Relaxed structures: Amm2 BaTiO3(010) on P63mc PbI2(0001) [4H polytype]

4 cells of BaTiO3(010) on 5 of PbI2(0001), with [100] along [1-100]; the film is strained by +0.5% and −0.4% in the plane and +0.5% along its normal. The learned potential PET-MAD placed the film on the substrate, for up to three pairs of terminations. DFT then relaxed up to 6 Å on each side of the interface, with the rest of the substrate held and the rest of the film rigid, and the same atoms of each slab alone.

The interface (28 Ba, 40 I, 84 O, 20 Pb and 28 Ti atoms), relaxed in r2SCAN+rVV10:
200
Lattice="0 7.915 0 -11.4243 -3.9575 0 0 0 60.48" pbc="T T F"
I -6.857 -1.323 6.802
I -9.142 2.634 6.802
I -4.572 2.634 6.802
I -0.002 2.634 6.802
I -2.287 6.591 6.802
Pb -9.14 -2.643 8.687
Pb -6.855 1.314 8.687
Pb -2.286 1.314 8.687
Pb -4.57 5.272 8.687
Pb -0.001 5.272 8.687
I -9.143 -0.005 10.564
I -4.574 -0.005 10.564
I -6.858 3.953 10.564
I -2.289 3.953 10.564
I -0.004 7.91 10.564
I -9.139 -2.638 13.893
I -6.855 1.319 13.893
I -2.285 1.319 13.893
I -4.57 5.277 13.893
I 0 5.277 13.893
Pb -6.855 -1.319 15.775
Pb -9.139 2.638 15.775
Pb -4.57 2.638 15.775
Pb 0 2.638 15.775
Pb -2.285 6.596 15.775
I -9.139 0 17.656
I -4.57 0 17.656
I 0 0 17.656
I -6.855 3.957 17.656
I -2.285 3.958 17.656
I -6.855 -1.319 20.954
I -9.139 2.638 20.954
I -4.57 2.638 20.954
I 0 2.638 20.954
I -2.285 6.596 20.954
Pb -9.139 -2.638 22.836
Pb -6.855 1.319 22.836
Pb -2.285 1.319 22.836
Pb -4.57 5.277 22.836
Pb 0 5.277 22.836
I -9.139 0 24.717
I -4.57 0 24.717
I 0 0 24.717
I -6.855 3.957 24.717
I -2.285 3.958 24.717
I -9.088 -2.628 28.002
I -6.884 1.238 27.97
I -2.26 1.216 27.982
I -0.058 5.264 28.049
I -4.53 5.324 28.065
Pb -9.117 2.633 29.837
Pb -4.584 2.597 29.769
Pb -0.017 2.562 29.844
Pb -6.851 -1.371 29.958
Pb -2.254 6.577 30.016
I -9.225 -0.004 31.721
I -6.797 3.886 31.684
I -2.339 3.863 31.661
I -11.291 3.951 31.825
I -4.59 0.026 31.855
O -7.435 -2.017 34.276
O -7.443 1.911 34.284
O -1.724 1.905 34.285
O -1.721 5.902 34.275
Ba -3.138 -0.058 35.342
Ba -8.853 3.901 35.317
Ba -3.137 3.9 35.348
Ba -8.85 -0.06 35.366
O -5.832 3.906 35.426
O -0.128 3.905 35.441
Ti -6.219 -2.033 35.516
O -5.84 -0.051 35.47
Ti -6.22 1.918 35.517
Ti -0.506 1.921 35.522
Ti -0.506 5.881 35.516
O -0.119 7.862 35.465
O -10.12 -2.031 36.81
O -10.119 1.93 36.808
O -4.408 1.935 36.81
O -4.41 5.881 36.81
O -7.34 -2.037 36.937
O -7.338 1.939 36.941
O -1.627 1.934 36.943
O -1.629 5.883 36.938
Ti -8.955 -2.079 38.26
Ba -5.997 -0.067 38.307
Ba -0.284 -0.068 38.306
O -8.79 -0.032 38.264
O -3.08 -0.034 38.264
Ti -8.955 1.885 38.259
Ti -3.243 1.884 38.26
O -8.793 3.924 38.266
Ba -5.995 3.89 38.305
O -3.079 3.924 38.267
Ba -0.283 3.891 38.308
Ti -3.244 5.841 38.26
O -10.216 -2.023 39.647
O -10.216 1.934 39.647
O -4.504 1.934 39.648
O -4.504 5.892 39.648
O -7.349 -2.025 39.75
O -7.349 1.934 39.751
O -1.638 1.933 39.752
O -1.637 5.891 39.751
Ti -6.096 -2.097 41.124
Ba -8.871 -0.072 41.122
Ba -3.159 -0.072 41.122
O -5.93 -0.018 41.124
O -0.218 -0.018 41.124
Ti -6.096 1.86 41.124
Ti -0.384 1.86 41.124
Ba -8.871 3.885 41.122
O -5.93 3.94 41.124
Ba -3.159 3.885 41.122
O -0.218 3.94 41.124
Ti -0.384 5.818 41.124
O -7.331 -2.011 42.523
O -7.331 1.947 42.523
O -1.619 1.947 42.523
O -1.619 5.904 42.523
O -10.188 -2.01 42.572
O -10.188 1.947 42.572
O -4.476 1.947 42.572
O -4.476 5.904 42.572
Ti -8.953 -2.097 43.972
Ba -6.015 -0.072 43.971
Ba -0.303 -0.072 43.971
O -8.786 -0.018 43.972
O -3.074 -0.018 43.972
Ti -8.953 1.86 43.972
Ti -3.24 1.86 43.972
O -8.786 3.94 43.972
Ba -6.015 3.885 43.971
O -3.074 3.94 43.972
Ba -0.303 3.885 43.971
Ti -3.24 5.818 43.972
O -10.187 -2.011 45.372
O -7.332 -2.01 45.42
O -10.187 1.947 45.372
O -7.332 1.947 45.42
O -4.475 1.947 45.372
O -1.62 1.947 45.42
O -4.475 5.904 45.372
O -1.62 5.905 45.42
Ti -6.096 -2.097 46.82
Ba -8.871 -0.072 46.819
Ba -3.159 -0.072 46.819
O -5.93 -0.018 46.82
O -0.218 -0.018 46.82
Ti -6.096 1.86 46.82
Ti -0.384 1.86 46.82
Ba -8.871 3.885 46.819
O -5.93 3.94 46.82
Ba -3.159 3.885 46.819
O -0.218 3.94 46.82
Ti -0.384 5.818 46.82
O -7.331 -2.011 48.22
O -7.331 1.947 48.22
O -1.619 1.947 48.22
O -1.619 5.904 48.22
O -10.188 -2.01 48.268
O -10.188 1.947 48.268
O -4.476 1.947 48.268
O -4.476 5.904 48.268
Ba -5.996 -0.062 49.629
Ba -0.284 -0.062 49.629
Ba -5.996 3.896 49.629
Ba -0.284 3.896 49.629
Ti -8.954 -2.075 49.689
O -8.791 -0.02 49.681
O -3.079 -0.02 49.681
Ti -8.954 1.883 49.689
Ti -3.242 1.883 49.689
O -8.791 3.938 49.681
O -3.079 3.938 49.681
Ti -3.242 5.84 49.689
O -7.346 -2.017 51.013
O -7.346 1.941 51.013
O -1.634 1.941 51.013
O -1.634 5.898 51.013
O -10.124 -2.019 51.132
O -10.124 1.939 51.132
O -4.412 1.939 51.132
O -4.412 5.896 51.132
Ti -6.224 -2.03 52.429
Ti -6.224 1.927 52.429
Ti -0.512 1.927 52.429
Ti -0.512 5.885 52.429
O -5.827 -0.042 52.513
O -5.827 3.915 52.513
O -0.114 3.915 52.513
O -0.114 7.873 52.513
Ba -8.855 -0.051 52.622
Ba -3.143 -0.051 52.622
Ba -8.855 3.907 52.622
Ba -3.143 3.907 52.622
O -7.429 -2.024 53.675
O -7.429 1.934 53.675
O -1.717 1.934 53.675
O -1.717 5.891 53.675

The strained slab of Amm2 BaTiO3(010) alone (28 Ba, 84 O and 28 Ti atoms), relaxed in r2SCAN+rVV10:
140
Lattice="0 7.915 0 -11.4243 -3.9575 0 0 0 33.6" pbc="T T F"
O -7.444 -2.035 7.112
O -7.444 1.922 7.111
O -1.732 1.922 7.111
O -1.733 5.879 7.112
Ba -8.842 -0.061 8.176
Ba -3.131 -0.061 8.175
Ba -8.842 3.896 8.174
Ba -3.131 3.897 8.176
Ti -6.219 -2.038 8.339
O -5.826 -0.054 8.264
Ti -6.219 1.919 8.339
Ti -0.507 1.921 8.338
O -5.827 3.904 8.264
O -0.114 3.902 8.263
Ti -0.507 5.878 8.338
O -0.115 7.86 8.263
O -10.114 -2.031 9.635
O -10.114 1.927 9.636
O -4.402 1.927 9.636
O -4.402 5.885 9.636
O -7.332 -2.029 9.767
O -7.332 1.928 9.767
O -1.619 1.928 9.766
O -1.619 5.886 9.767
Ti -8.949 -2.079 11.087
Ba -5.989 -0.07 11.134
Ba -0.277 -0.07 11.134
O -8.784 -0.035 11.089
O -3.072 -0.035 11.09
Ti -8.949 1.879 11.087
Ti -3.236 1.879 11.087
O -8.784 3.922 11.09
Ba -5.989 3.888 11.134
O -3.072 3.923 11.089
Ba -0.277 3.888 11.134
Ti -3.236 5.837 11.087
O -10.209 -2.025 12.473
O -10.209 1.932 12.474
O -4.497 1.932 12.474
O -4.497 5.89 12.474
O -7.342 -2.027 12.578
O -7.342 1.931 12.578
O -1.63 1.931 12.578
O -1.63 5.888 12.578
Ti -6.088 -2.1 13.953
Ba -8.863 -0.075 13.952
Ba -3.151 -0.075 13.952
O -5.922 -0.02 13.953
O -0.21 -0.02 13.953
Ti -6.088 1.858 13.953
Ti -0.376 1.858 13.953
Ba -8.863 3.883 13.952
O -5.922 3.937 13.953
Ba -3.151 3.883 13.952
O -0.21 3.937 13.953
Ti -0.376 5.815 13.953
O -10.18 -2.013 15.401
O -7.323 -2.013 15.353
O -10.18 1.945 15.401
O -7.323 1.944 15.353
O -4.468 1.944 15.401
O -1.611 1.944 15.353
O -4.468 5.902 15.401
O -1.611 5.902 15.353
Ti -8.944 -2.1 16.802
Ba -6.007 -0.074 16.8
Ba -0.295 -0.074 16.8
O -8.778 -0.02 16.802
O -3.066 -0.02 16.802
Ti -8.944 1.858 16.802
Ti -3.232 1.858 16.802
O -8.778 3.937 16.802
Ba -6.007 3.883 16.8
O -3.066 3.937 16.802
Ba -0.295 3.883 16.8
Ti -3.232 5.815 16.802
O -10.179 -2.013 18.201
O -7.324 -2.013 18.25
O -10.179 1.944 18.201
O -7.324 1.945 18.25
O -4.467 1.944 18.201
O -1.612 1.945 18.25
O -4.467 5.902 18.201
O -1.612 5.902 18.25
Ti -6.088 -2.1 19.65
Ba -8.863 -0.075 19.649
Ba -3.151 -0.075 19.649
O -5.922 -0.02 19.65
O -0.21 -0.02 19.65
Ti -6.088 1.858 19.65
Ti -0.376 1.858 19.65
Ba -8.863 3.883 19.649
O -5.922 3.937 19.65
Ba -3.151 3.883 19.649
O -0.21 3.937 19.65
Ti -0.376 5.815 19.65
O -7.323 -2.013 21.05
O -7.323 1.944 21.05
O -1.611 1.944 21.05
O -1.611 5.902 21.05
O -10.18 -2.013 21.098
O -10.18 1.945 21.098
O -4.468 1.944 21.098
O -4.468 5.902 21.098
Ti -8.946 -2.077 22.519
Ba -5.988 -0.064 22.459
Ba -0.276 -0.064 22.459
O -8.783 -0.022 22.511
O -3.071 -0.022 22.511
Ti -8.946 1.88 22.519
Ti -3.234 1.88 22.519
O -8.783 3.936 22.511
Ba -5.988 3.893 22.459
O -3.071 3.936 22.511
Ba -0.276 3.893 22.459
Ti -3.234 5.838 22.519
O -7.338 -2.019 23.842
O -7.338 1.938 23.842
O -1.626 1.938 23.842
O -1.626 5.896 23.842
O -10.116 -2.021 23.962
O -10.116 1.936 23.962
O -4.404 1.936 23.962
O -4.404 5.894 23.962
Ti -6.216 -2.033 25.259
O -5.819 -0.045 25.343
Ti -6.216 1.925 25.259
Ti -0.504 1.925 25.259
O -5.819 3.913 25.343
O -0.106 3.913 25.343
Ti -0.504 5.882 25.259
O -0.106 7.87 25.343
Ba -8.847 -0.053 25.452
Ba -3.135 -0.053 25.452
Ba -8.847 3.904 25.452
Ba -3.135 3.904 25.452
O -7.421 -2.026 26.505
O -7.421 1.931 26.505
O -1.709 1.931 26.505
O -1.709 5.888 26.505
